Relaxed point defects in Ir3Si5 (P21/c)

Each is one defect in a periodic cell, named by the atoms that it adds and removes. Nearby atoms may have rearranged, and its site needn't be the most stable one. Unless it was free, the lattice is the bulk crystal's, which may come from another functional.

One interstitial F atom (FIr48Si80, charge -1), loosely relaxed in r2SCAN:
129
Lattice="-5.1598 0 10.3474 -12.8536 0 0.0011 0 -14.2235 0" pbc="T T T"
Si -10.71 -0.898 0.042
Ir -7.956 -9.447 0.067
Ir -1.539 -9.433 0.065
Si -4.237 -0.868 0.086
Si -7.269 -4.86 0.729
Si -0.804 -4.816 0.715
Si -8.477 -7.26 0.798
Si -2.043 -7.243 0.797
Si -6.595 -12.08 0.946
Si -13.016 -12.11 0.958
Ir -10.611 -8.455 1.075
Ir -4.182 -8.427 1.071
Si -7.871 -1.6 1.119
Si -1.552 -1.612 1.13
Ir -10.688 -12.823 1.155
Ir -4.252 -12.807 1.151
Ir -12.225 -2.439 1.276
Ir -5.585 -2.351 1.376
F -9.745 -1.509 1.449
Si -9.621 -10.655 1.492
Si -3.205 -10.629 1.489
Si -11.609 -6.326 1.715
Si -5.183 -6.302 1.717
Si -12.885 -8.669 1.782
Si -6.453 -8.656 1.783
Si -3.902 -4.002 2.023
Si -10.334 -4.025 2.064
Si -12.273 -0.237 2.095
Si -5.813 -0.164 2.134
Ir -8.062 -13.564 2.391
Ir -1.698 -13.603 2.354
Ir -13.862 -10.7 2.647
Ir -7.983 -3.59 2.573
Ir -1.637 -3.617 2.559
Ir -7.426 -10.68 2.653
Ir -13.752 -6.508 2.834
Ir -7.323 -6.504 2.835
Si -9.617 -7.295 3.054
Si -3.19 -7.283 3.055
Si -11.56 -11.117 3.159
Si -5.136 -11.093 3.168
Si -2.567 -1.565 3.407
Si -10.255 -13.438 3.461
Si -3.84 -13.411 3.468
Si -8.94 -1.546 3.474
Si -12.254 -3.533 3.663
Si -5.801 -3.525 3.694
Ir -9.843 -9.483 3.803
Ir -3.414 -9.474 3.801
Ir -11.197 -5.731 4.029
Ir -4.771 -5.724 4.041
Si -13.983 -8.721 4.054
Si -7.56 -8.717 4.059
Ir -11.25 -1.338 4.125
Ir -4.826 -1.321 4.114
Si -8.856 -4.999 4.237
Si -2.435 -5.002 4.257
Si -13.386 -0.156 4.372
Si -6.94 -0.129 4.405
Si -14.619 -11.981 4.462
Si -8.187 -11.975 4.465
Si -11.224 -8.01 5.092
Si -4.798 -8.005 5.094
Ir -13.906 -2.343 5.107
Ir -7.44 -2.326 5.149
Ir -10.542 -11.891 5.231
Ir -4.119 -11.876 5.236
Si -13.229 -6.217 5.275
Si -6.806 -6.217 5.273
Si -9.816 -2.246 5.895
Si -3.398 -2.24 5.887
Si -11.055 -14.072 5.957
Si -4.631 -14.064 5.958
Si -15.596 -9.233 6.118
Si -9.173 -9.235 6.12
Ir -13.192 -12.886 6.222
Ir -6.761 -12.877 6.254
Ir -13.259 -8.513 6.334
Ir -6.837 -8.502 6.338
Si -10.472 -5.5 6.303
Si -4.035 -5.505 6.314
Ir -14.606 -4.747 6.566
Ir -8.187 -4.739 6.555
Si -12.212 -10.696 6.666
Si -5.785 -10.681 6.67
Si -15.461 -12.66 6.941
Si -9.039 -12.659 6.947
Si -14.185 -0.793 6.856
Si -7.754 -0.786 6.886
Si -12.896 -3.097 7.193
Si -6.45 -3.131 7.194
Si -14.831 -6.938 7.309
Si -8.407 -6.925 7.312
Ir -10.696 -7.725 7.533
Ir -4.272 -7.73 7.535
Ir -10.588 -3.522 7.705
Ir -4.154 -3.525 7.709
Ir -16.438 -10.626 7.821
Ir -10.016 -10.629 7.823
Ir -16.34 -0.607 7.967
Ir -9.907 -0.608 7.985
Si -12.195 -14.039 8.2
Si -5.774 -14.032 8.229
Si -14.14 -10.227 8.348
Si -7.718 -10.223 8.347
Si -12.843 -7.913 8.648
Si -6.419 -7.9 8.65
Si -11.573 -5.551 8.575
Si -5.121 -5.557 8.597
Si -14.81 -3.568 8.904
Si -8.401 -3.572 8.863
Ir -12.427 -11.861 8.976
Ir -5.987 -11.843 8.985
Ir -13.725 -1.41 9.133
Si -16.56 -12.601 9.221
Si -10.148 -12.611 9.222
Ir -7.376 -1.376 9.189
Ir -13.838 -5.786 9.29
Ir -7.399 -5.763 9.293
Si -11.422 -2.125 9.405
Si -5.06 -2.116 9.352
Si -17.201 -9.358 9.648
Si -10.765 -9.343 9.644
Si -15.965 -6.983 9.568
Si -9.544 -6.949 9.566
Si -13.787 -13.372 10.274
Si -7.378 -13.317 10.261
Ir -16.454 -4.801 10.301
Ir -10.077 -4.768 10.293

One interstitial F atom (FIr48Si80, charge +1), loosely relaxed in r2SCAN:
129
Lattice="-5.1598 0 10.3474 -12.8536 0 0.0011 0 -14.2235 0" pbc="T T T"
Ir -7.958 -9.429 0.057
Ir -1.521 -9.449 0.061
Si -10.651 -0.882 0.097
Si -4.222 -0.889 0.101
Si -8.469 -7.221 0.75
Si -0.808 -4.862 0.702
Si -2.026 -7.262 0.782
Si -13.005 -12.092 0.946
Si -6.576 -12.087 0.949
Ir -4.165 -8.467 1.067
Ir -10.602 -8.43 1.066
Si -6.831 -4.625 1.115
Si -1.451 -1.596 1.134
Ir -10.67 -12.817 1.155
Ir -4.242 -12.824 1.155
Si -7.908 -1.571 1.16
Ir -12.024 -2.368 1.372
Ir -5.604 -2.384 1.386
Si -3.183 -10.657 1.491
Si -9.624 -10.633 1.483
Si -5.095 -6.378 1.724
Si -11.583 -6.286 1.7
Si -12.869 -8.664 1.775
Si -6.454 -8.656 1.759
Si -10.275 -3.961 1.987
Si -3.842 -3.978 2.019
Si -12.242 -0.174 2.131
Si -5.82 -0.165 2.135
Ir -8.107 -13.582 2.362
Ir -1.679 -13.595 2.358
Ir -1.561 -3.58 2.527
Ir -13.846 -10.698 2.647
Ir -7.423 -10.685 2.642
Ir -8.03 -3.498 2.695
Ir -13.737 -6.491 2.81
Ir -7.308 -6.45 2.775
Si -9.601 -7.276 3.034
Si -3.156 -7.297 3.06
Si -11.553 -11.09 3.173
Si -5.129 -11.093 3.17
Si -2.542 -1.541 3.402
Si -10.268 -13.398 3.47
Si -3.827 -13.406 3.47
Si -8.98 -1.474 3.467
Si -12.217 -3.519 3.688
Ir -9.824 -9.471 3.789
Ir -3.395 -9.481 3.799
Si -5.784 -3.508 3.782
Si -13.963 -8.722 4.043
Si -7.548 -8.71 4.04
Ir -11.189 -5.716 4.022
Ir -4.763 -5.715 4.017
Ir -11.257 -1.309 4.126
Ir -4.819 -1.315 4.107
Si -2.424 -4.984 4.202
Si -8.882 -4.982 4.26
Si -13.385 -0.126 4.392
Si -6.951 -0.119 4.404
Si -14.608 -11.969 4.472
Si -8.178 -11.959 4.471
Si -11.211 -8.006 5.072
Si -4.781 -8.007 5.08
Ir -13.891 -2.313 5.114
Ir -10.533 -11.877 5.239
Ir -4.109 -11.879 5.239
Si -13.228 -6.205 5.246
Ir -7.467 -2.291 5.174
Si -6.803 -6.207 5.252
Si -9.829 -2.245 5.917
Si -3.393 -2.234 5.869
Si -11.054 -14.063 5.977
Si -4.627 -14.065 5.966
Si -15.581 -9.245 6.115
Si -9.152 -9.244 6.106
Ir -13.187 -12.878 6.25
Ir -6.756 -12.873 6.253
Ir -13.247 -8.501 6.317
Ir -6.813 -8.499 6.312
Si -10.461 -5.511 6.293
Si -4.047 -5.504 6.288
Ir -14.636 -4.716 6.498
Ir -8.191 -4.74 6.557
Si -12.201 -10.682 6.662
Si -5.774 -10.68 6.663
Si -15.461 -12.664 6.95
Si -9.032 -12.662 6.95
Si -14.175 -0.788 6.884
Si -7.755 -0.767 6.914
Si -14.818 -6.917 7.248
Si -12.887 -3.128 7.175
Si -6.488 -3.09 7.209
Si -8.387 -6.94 7.288
Ir -10.672 -7.754 7.514
Ir -4.242 -7.722 7.528
Ir -10.606 -3.544 7.731
Ir -4.199 -3.51 7.673
Ir -16.431 -10.629 7.821
Ir -10 -10.634 7.816
Ir -16.335 -0.613 7.992
Ir -9.91 -0.614 8.013
Si -12.2 -14.03 8.231
Si -5.767 -14.04 8.23
Si -14.141 -10.233 8.345
Si -7.709 -10.236 8.345
Si -11.5 -5.662 8.547
Si -12.834 -7.927 8.623
Si -6.402 -7.922 8.632
Si -5.139 -5.549 8.559
Si -14.937 -3.496 8.745
Si -8.381 -3.584 8.866
Ir -12.407 -11.838 8.982
Ir -5.982 -11.849 8.977
Si -16.558 -12.611 9.224
Si -10.129 -12.607 9.227
Ir -13.911 -5.828 9.168
Ir -13.787 -1.365 9.203
Ir -7.35 -1.392 9.215
Ir -7.393 -5.792 9.273
Si -11.448 -2.092 9.4
Si -5.012 -2.116 9.405
Si -17.187 -9.365 9.646
Si -10.763 -9.376 9.642
Si -15.986 -6.981 9.563
Si -9.501 -7.012 9.552
F -13.023 -4.187 10.171
Si -13.796 -13.31 10.265
Si -7.365 -13.323 10.267
Ir -16.46 -4.772 10.251
Ir -9.991 -4.82 10.303

One interstitial F atom (FIr48Si80, atomic moments summing to 0.8 μB), loosely relaxed in r2SCAN:
129
Lattice="-5.1598 0 10.3474 -12.8536 0 0.0011 0 -14.2235 0" pbc="T T T"
Ir -7.954 -9.443 0.057
Ir -1.523 -9.448 0.059
Si -10.643 -0.881 0.103
Si -4.219 -0.888 0.103
Si -8.472 -7.222 0.723
Si -0.825 -4.864 0.703
Si -2.031 -7.26 0.78
Si -13.005 -12.088 0.944
Si -6.578 -12.082 0.946
Ir -4.169 -8.46 1.064
Ir -10.609 -8.429 1.067
Si -6.842 -4.624 1.098
Si -1.442 -1.595 1.14
Ir -10.669 -12.811 1.155
Ir -4.242 -12.82 1.157
Si -7.907 -1.573 1.165
Ir -12.017 -2.35 1.39
Ir -5.599 -2.379 1.392
Si -3.188 -10.651 1.488
Si -9.624 -10.626 1.482
Si -5.099 -6.365 1.721
Si -11.585 -6.278 1.697
Si -12.871 -8.661 1.771
Si -6.461 -8.649 1.755
Si -10.273 -3.961 1.983
Si -3.838 -3.978 2.025
Si -12.241 -0.162 2.137
Si -5.819 -0.162 2.138
Ir -8.105 -13.581 2.365
Ir -1.68 -13.591 2.36
Ir -1.558 -3.578 2.533
Ir -13.848 -10.699 2.645
Ir -7.42 -10.686 2.645
Ir -8.026 -3.502 2.709
Ir -13.739 -6.492 2.809
Ir -7.311 -6.453 2.774
Si -9.602 -7.273 3.023
Si -3.161 -7.294 3.058
Si -11.552 -11.088 3.17
Si -5.129 -11.093 3.171
Si -2.536 -1.54 3.405
Si -10.264 -13.396 3.471
Si -3.826 -13.405 3.472
Si -8.977 -1.477 3.47
Si -12.209 -3.516 3.69
Ir -9.829 -9.469 3.784
Ir -3.402 -9.48 3.794
Si -5.783 -3.508 3.783
Si -13.966 -8.724 4.034
Si -7.555 -8.707 4.035
Ir -11.19 -5.717 4.028
Ir -4.765 -5.715 4.019
Ir -11.252 -1.304 4.131
Ir -4.814 -1.314 4.112
Si -2.424 -4.99 4.201
Si -8.885 -4.988 4.264
Si -13.384 -0.128 4.395
Si -6.948 -0.119 4.406
Si -14.605 -11.972 4.471
Si -8.173 -11.961 4.472
Si -11.213 -8.006 5.07
Si -4.793 -8.01 5.073
Ir -13.884 -2.317 5.117
Ir -10.527 -11.875 5.239
Ir -4.105 -11.878 5.24
Si -13.231 -6.217 5.248
Si -6.807 -6.211 5.248
Ir -7.46 -2.288 5.18
Si -9.824 -2.235 5.919
Si -3.384 -2.241 5.873
Si -11.047 -14.061 5.98
Si -4.62 -14.067 5.97
Si -15.588 -9.251 6.109
Si -9.162 -9.245 6.101
Ir -13.184 -12.88 6.25
Ir -6.751 -12.874 6.255
Ir -13.249 -8.526 6.299
Ir -6.827 -8.507 6.305
Si -10.464 -5.511 6.31
Si -4.05 -5.505 6.289
Ir -14.637 -4.729 6.492
Ir -8.186 -4.739 6.557
Si -12.197 -10.688 6.661
Si -5.775 -10.679 6.663
Si -14.169 -0.796 6.888
Si -7.747 -0.768 6.92
Si -15.457 -12.665 6.954
Si -9.026 -12.66 6.955
Si -14.846 -6.95 7.226
Si -12.885 -3.144 7.178
Si -6.478 -3.096 7.209
Si -8.392 -6.941 7.286
Ir -10.671 -7.753 7.512
Ir -4.27 -7.732 7.51
Ir -10.588 -3.532 7.733
Ir -4.19 -3.511 7.676
Ir -16.433 -10.629 7.822
Ir -9.999 -10.634 7.819
Ir -16.329 -0.613 7.996
Ir -9.901 -0.607 8.016
Si -12.196 -14.035 8.23
Si -5.759 -14.043 8.234
Si -14.14 -10.232 8.344
Si -7.709 -10.235 8.342
Si -12.834 -7.948 8.605
Si -6.414 -7.923 8.627
Si -11.526 -5.622 8.569
Si -5.142 -5.554 8.558
Si -14.904 -3.544 8.759
Si -8.371 -3.581 8.868
Ir -5.984 -11.851 8.975
Ir -12.41 -11.844 8.977
Ir -13.92 -5.912 9.103
Si -16.557 -12.609 9.226
Si -10.13 -12.604 9.229
Ir -13.782 -1.358 9.204
Ir -7.34 -1.391 9.221
Ir -7.397 -5.794 9.269
Si -11.443 -2.094 9.402
Si -4.997 -2.129 9.418
Si -9.517 -6.997 9.546
Si -10.763 -9.364 9.637
Si -17.185 -9.346 9.639
Si -15.998 -6.961 9.556
F -13.026 -4.125 10.209
Si -13.795 -13.314 10.266
Si -7.363 -13.324 10.27
Ir -9.97 -4.802 10.311
Ir -16.506 -4.747 10.268
